Relaxed structures: P42/mnm RuO2(101) on P21/c ZrO2(110)

3 cells of RuO2(101) on 2 of ZrO2(110), with [1-1-1] along [1-10]; the film is strained by +4.8% and +1.2% in the plane and −2.2% along its normal. The learned potential PET-MAD placed the film on the substrate, for up to three pairs of terminations. DFT then relaxed up to 6 Å on each side of the interface, with the rest of the substrate held and the rest of the film rigid, and the same atoms of each slab alone.

The interface (140 O, 30 Ru and 40 Zr atoms), relaxed in r2SCAN+rVV10:
210
Lattice="-0.8306 7.2795 0 -10.6364 0 0 0 0 43.2" pbc="T T F"
O -7.856 4.173 6.939
O -2.538 4.173 6.939
O -10.375 4.269 6.994
O -5.057 4.269 6.994
O -7.554 7.166 7.069
O -2.236 7.166 7.069
O -9.332 0.494 7.275
O -4.014 0.494 7.275
Zr -9.202 2.585 7.312
Zr -3.884 2.585 7.312
Zr -9.099 5.926 7.439
Zr -3.781 5.926 7.439
O -10.879 2.266 8.434
O -5.561 2.266 8.434
Zr -6.532 4.085 8.566
Zr -1.214 4.085 8.566
Zr -5.697 0.221 8.72
Zr -0.379 0.221 8.72
O -8.201 2.708 8.963
O -2.883 2.708 8.963
O -10.58 5.817 9.03
O -5.261 5.817 9.03
O -7.942 5.721 9.146
O -2.624 5.721 9.146
O -6.898 0.65 10.493
O -1.58 0.65 10.493
O -9.55 0.74 10.575
O -4.232 0.74 10.575
O -6.539 3.644 10.664
O -1.221 3.644 10.664
Zr -9.193 6.253 10.805
Zr -3.875 6.253 10.805
Zr -8.265 2.401 11.009
Zr -2.947 2.401 11.009
O -9.199 4.216 11.248
O -3.881 4.216 11.248
O -10.942 5.966 11.977
O -5.623 5.966 11.977
Zr -5.677 0.512 12.286
Zr -0.359 0.512 12.286
Zr -10.941 3.964 12.478
Zr -5.623 3.964 12.478
O -8.283 6.591 12.585
O -2.964 6.591 12.585
O -9.709 2.185 12.693
O -7.05 2.24 12.746
O -4.391 2.185 12.693
O -1.732 2.24 12.746
O -6.909 4.419 14.14
O -1.591 4.419 14.14
O -9.568 4.474 14.193
O -4.25 4.474 14.193
O -5.676 0.068 14.301
O -0.358 0.068 14.301
Zr -8.336 2.695 14.407
Zr -3.018 2.695 14.407
Zr -8.282 6.147 14.6
Zr -2.963 6.147 14.6
O -8.335 0.693 14.909
O -3.017 0.693 14.909
O -10.111 2.43 15.615
O -4.793 2.43 15.615
Zr -10.995 4.255 15.924
Zr -5.677 4.255 15.924
Zr -10.11 0.428 16.117
Zr -4.792 0.428 16.117
O -7.452 3.055 16.223
O -2.134 3.055 16.223
O -9.709 5.928 16.331
O -4.391 5.928 16.331
O -7.05 5.983 16.385
O -1.732 5.983 16.385
O -8.738 0.938 17.831
O -6.079 0.883 17.778
O -3.419 0.938 17.831
O -0.76 0.883 17.778
O -10.995 3.811 17.939
O -5.676 3.811 17.939
Zr -8.336 6.438 18.046
Zr -3.018 6.438 18.046
Zr -7.451 2.611 18.238
Zr -2.133 2.611 18.238
O -8.335 4.436 18.547
O -3.017 4.436 18.547
O -10.151 6.176 19.185
O -4.818 6.173 19.28
Zr -10.151 0.756 19.516
Zr -4.841 0.727 19.599
Zr -10.097 4.177 19.73
Zr -4.781 4.142 19.76
O -2.177 6.849 19.851
O -7.544 6.908 19.946
O -3.54 2.316 19.967
O -8.85 2.398 19.951
O -0.883 2.474 20.046
O -6.215 2.496 20.064
O -0.779 4.688 21.35
O -8.737 4.77 21.341
O -3.428 4.408 21.401
O -6.072 4.698 21.419
O -10.135 0.285 21.495
O -4.846 0.311 21.671
Zr -7.54 3.038 21.742
Zr -2.087 2.912 21.799
Zr -2.09 6.313 21.801
Zr -7.461 6.46 21.925
O -2.049 0.955 22.271
O -7.416 1.137 22.413
O -9.435 2.721 22.668
O -3.604 6.015 23.049
Zr -10.134 4.632 23.06
Zr -4.88 4.457 23.166
O -9.04 6.327 23.245
Zr -9.404 0.768 23.274
O -3.906 2.565 23.328
Zr -3.744 0.503 23.413
O -1.309 3.571 23.593
O -7.032 3.954 23.646
O -0.883 6.353 23.665
O -5.79 6.261 24.027
O -10.795 1.479 24.851
O -5.882 1.69 24.928
O -9.731 4.165 25.007
O -4.168 4.259 25.12
O -3.129 6.976 25.154
O -7.891 6.368 25.317
Ru -0.746 3.237 25.558
Ru -7.928 4.545 25.644
Ru -1.302 6.911 25.601
Ru -7.302 0.849 25.723
Ru -4.235 2.399 25.666
Ru -4.704 5.975 25.852
O -2.37 2.416 26.315
O -7.989 2.611 26.307
O -1.389 5.023 26.277
O -10.153 7.139 26.336
O -4.336 0.449 26.438
O -6.207 4.876 26.48
O -10.745 2.718 27.334
O -1.147 0.023 27.438
O -8.8 4.845 27.387
O -6.941 0.356 27.543
O -4.979 2.533 27.467
O -3.954 5.282 27.501
Ru -1.713 1.773 28.102
Ru -8.947 2.974 28.094
Ru -2.121 5.405 28.117
Ru -9.398 6.629 28.099
Ru -5.115 0.67 28.196
Ru -5.551 4.268 28.195
O -9.109 1.105 28.838
O -2.28 3.532 28.83
O -10.962 5.655 28.845
O -3.321 0.851 28.877
O -7.158 3.263 28.869
O -6.09 6.023 28.885
O -1.069 1.198 29.885
O -9.769 3.321 29.871
O -4.897 3.637 29.925
O -2.924 5.755 29.911
O -8.727 6.048 29.875
O -5.937 0.919 29.962
Ru -2.682 0.226 30.625
Ru -9.912 1.438 30.625
Ru -6.504 2.652 30.625
Ru -3.098 3.865 30.625
Ru -10.326 5.079 30.625
Ru -6.92 6.292 30.625
O -8.092 1.66 31.341
O -3.285 1.974 31.34
O -1.278 4.086 31.341
O -7.107 4.4 31.34
O -5.1 6.513 31.341
O -10.929 6.826 31.34
O -10.738 1.737 32.385
O -5.868 2.026 32.38
O -3.924 4.163 32.385
O -9.691 4.453 32.38
O -7.747 6.59 32.385
O -2.877 6.879 32.38
Ru -7.44 1.056 33.117
Ru -4.09 2.306 33.123
Ru -0.626 3.483 33.117
Ru -7.912 4.732 33.123
Ru -4.448 5.909 33.117
Ru -1.098 7.159 33.123
O -9.083 0.148 33.821
O -4.169 0.406 33.816
O -2.269 2.574 33.821
O -7.992 2.833 33.816
O -6.091 5.001 33.821
O -1.177 5.26 33.816
O -1.099 0.27 34.885
O -6.726 0.46 34.874
O -4.921 2.696 34.885
O -10.549 2.886 34.874
O -8.744 5.123 34.885
O -3.735 5.313 34.874
Ru -4.897 0.632 35.559
Ru -1.728 2.014 35.559
Ru -8.72 3.059 35.559
Ru -5.551 4.441 35.559
Ru -1.906 5.485 35.559
Ru -9.373 6.867 35.559
O -8.787 1.321 36.248
O -1.973 3.747 36.248
O -5.795 6.173 36.248
O -3.257 1.191 36.259
O -7.08 3.618 36.259
O -10.902 6.044 36.259

The strained slab of P42/mnm RuO2(101) alone (60 O and 30 Ru atoms), relaxed in r2SCAN+rVV10:
90
Lattice="-0.8306 7.2795 0 -10.6364 0 0 0 0 25.6" pbc="T T F"
O -0.397 1.614 7.193
O -5.927 1.754 7.165
O -4.219 4.04 7.193
O -9.749 4.181 7.165
O -8.042 6.467 7.193
O -2.935 6.607 7.165
Ru -7.442 0.918 7.872
Ru -4.29 2.304 7.885
Ru -0.628 3.345 7.872
Ru -8.113 4.731 7.885
Ru -4.45 5.771 7.872
Ru -1.299 7.157 7.885
O -4.256 0.239 8.549
O -8.078 2.666 8.549
O -1.264 5.093 8.549
O -9.267 0.053 8.565
O -2.453 2.48 8.565
O -6.276 4.906 8.565
O -1.228 0.079 9.619
O -6.928 0.322 9.605
O -5.051 2.505 9.619
O -10.751 2.748 9.605
O -8.873 4.932 9.619
O -3.936 5.175 9.605
Ru -5.119 0.609 10.302
Ru -1.755 1.852 10.312
Ru -8.941 3.036 10.302
Ru -5.577 4.278 10.312
Ru -2.127 5.462 10.302
Ru -9.4 6.705 10.312
O -9.084 1.169 11.042
O -2.27 3.595 11.042
O -6.093 6.021 11.042
O -3.344 0.892 11.057
O -7.166 3.319 11.057
O -10.988 5.745 11.057
O -5.952 0.947 12.078
O -1.08 1.238 12.072
O -9.774 3.373 12.078
O -4.903 3.664 12.072
O -2.961 5.8 12.078
O -8.725 6.091 12.072
Ru -2.688 0.268 12.806
Ru -9.918 1.481 12.805
Ru -6.511 2.695 12.806
Ru -3.104 3.907 12.805
Ru -10.333 5.121 12.806
Ru -6.927 6.334 12.805
O -8.099 1.702 13.522
O -3.291 2.016 13.52
O -1.285 4.128 13.522
O -7.114 4.442 13.52
O -5.107 6.555 13.522
O -10.936 6.869 13.52
O -10.745 1.779 14.566
O -5.875 2.069 14.561
O -3.931 4.205 14.566
O -9.697 4.495 14.561
O -7.753 6.632 14.566
O -2.884 6.922 14.561
Ru -7.446 1.098 15.297
Ru -4.097 2.348 15.303
Ru -0.632 3.525 15.297
Ru -7.919 4.774 15.303
Ru -4.455 5.951 15.297
Ru -1.105 7.201 15.303
O -9.09 0.19 16.001
O -4.176 0.449 15.996
O -2.276 2.616 16.001
O -7.998 2.875 15.996
O -6.098 5.043 16.001
O -1.184 5.302 15.996
O -1.106 0.312 17.065
O -6.733 0.502 17.054
O -4.928 2.738 17.065
O -10.556 2.929 17.054
O -8.75 5.165 17.065
O -3.741 5.355 17.054
Ru -4.904 0.674 17.739
Ru -1.735 2.056 17.739
Ru -8.727 3.101 17.739
Ru -5.558 4.483 17.739
Ru -1.913 5.527 17.739
Ru -9.38 6.909 17.739
O -3.264 1.233 18.439
O -8.793 1.363 18.428
O -7.087 3.66 18.439
O -1.98 3.789 18.428
O -10.909 6.086 18.439
O -5.802 6.216 18.428
